Relaxed crystal structures

Li2CuO2 (C2/m), relaxed in r2SCAN:
{"group": "C2/m", "cell": {"a": 6.322, "b": 2.822, "c": 5.256, "beta": 103.08}, "sites": [["Li", "4i", 0.3271, 0, 0.3573], ["Cu", "2a", 0, 0, 0], ["O", "4i", 0.3935, 0, 0.7442]]}

LiCuFeS2 (P21/m), relaxed in r2SCAN:
{"group": "P2_1/m", "cell": {"a": 6.499, "b": 3.772, "c": 6.365, "beta": 89.66}, "sites": [["Li", "2e", 0.7186, 0.25, 0.004], ["Fe", "2e", 0.0821, 0.25, 0.6199], ["Cu", "2e", 0.4221, 0.25, 0.3782], ["S", "2e", 0.0848, 0.25, 0.2532], ["S", "2e", 0.4113, 0.25, 0.7565]]}

LiCuMnS2 (P21/m), relaxed in r2SCAN:
{"group": "P2_1/m", "cell": {"a": 6.847, "b": 3.805, "c": 6.402, "beta": 86.31}, "sites": [["Li", "2e", 0.6949, 0.25, -0.0202], ["Mn", "2e", 0.0903, 0.25, 0.6394], ["Cu", "2e", 0.4336, 0.25, 0.3824], ["S", "2e", 0.1109, 0.25, 0.2618], ["S", "2e", 0.4069, 0.25, 0.761]]}

Li2Mn3CuAs3 (Pmmn), relaxed in r2SCAN:
{"group": "Pmmn", "origin": 1, "cell": {"a": 4.185, "b": 4.186, "c": 17.856}, "sites": [["Mn", "2a", 0, 0, 0.0016], ["Mn", "2a", 0, 0, 0.3272], ["Mn", "2a", 0, 0, 0.6712], ["Cu", "2a", 0, 0, 0.1641], ["Li", "2a", 0, 0, 0.8363], ["Li", "2a", 0, 0, 0.4997], ["As", "2b", 0, 0.5, 0.0824], ["As", "2b", 0, 0.5, 0.7547], ["As", "2b", 0, 0.5, 0.4101]]}

Li2Mn3CuP3 (Pmmn), relaxed in r2SCAN:
{"group": "Pmmn", "origin": 1, "cell": {"a": 4.026, "b": 4.025, "c": 17.241}, "sites": [["Mn", "2a", 0, 0, 0.0011], ["Mn", "2a", 0, 0, 0.3273], ["Mn", "2a", 0, 0, 0.6715], ["Cu", "2a", 0, 0, 0.1638], ["Li", "2a", 0, 0, 0.8363], ["Li", "2a", 0, 0, 0.4997], ["P", "2b", 0, 0.5, 0.0811], ["P", "2b", 0, 0.5, 0.7535], ["P", "2b", 0, 0.5, 0.408]]}

Li2CuMn3N3 (Pmmn), relaxed in r2SCAN:
{"group": "Pmmn", "origin": 1, "cell": {"a": 2.986, "b": 3.864, "c": 17.112}, "sites": [["Mn", "2a", 0, 0, 0.0392], ["Mn", "2a", 0, 0, 0.3651], ["Mn", "2a", 0, 0, 0.7098], ["Cu", "2a", 0, 0, 0.1981], ["Li", "2a", 0, 0, 0.879], ["Li", "2a", 0, 0, 0.5507], ["N", "2b", 0, 0.5, 0.0411], ["N", "2b", 0, 0.5, 0.7189], ["N", "2b", 0, 0.5, 0.3733]]}

Li2Mn3CuP3 (P4/nmm), relaxed in r2SCAN:
{"group": "P4/nmm", "origin": 1, "cell": {"a": 3.918, "c": 18.095}, "sites": [["Mn", "2a", 0, 0, 0], ["Mn", "4f", 0, 0, 0.3435], ["Cu", "2b", 0, 0, 0.5], ["Li", "2c", 0, 0.5, 0.2199], ["Li", "2c", 0, 0.5, 0.8767], ["P", "2c", 0, 0.5, 0.0789], ["P", "2c", 0, 0.5, 0.7353], ["P", "2c", 0, 0.5, 0.423]]}

Li3MnCuP2 (P4/nmm), relaxed in r2SCAN:
{"group": "P4/nmm", "origin": 1, "cell": {"a": 4.056, "c": 11.893}, "sites": [["Mn", "2a", 0, 0, 0], ["Cu", "2b", 0, 0, 0.5], ["Li", "4f", 0, 0, 0.2447], ["Li", "2c", 0, 0.5, 0.3852], ["P", "2c", 0, 0.5, 0.1158], ["P", "2c", 0, 0.5, 0.6207]]}
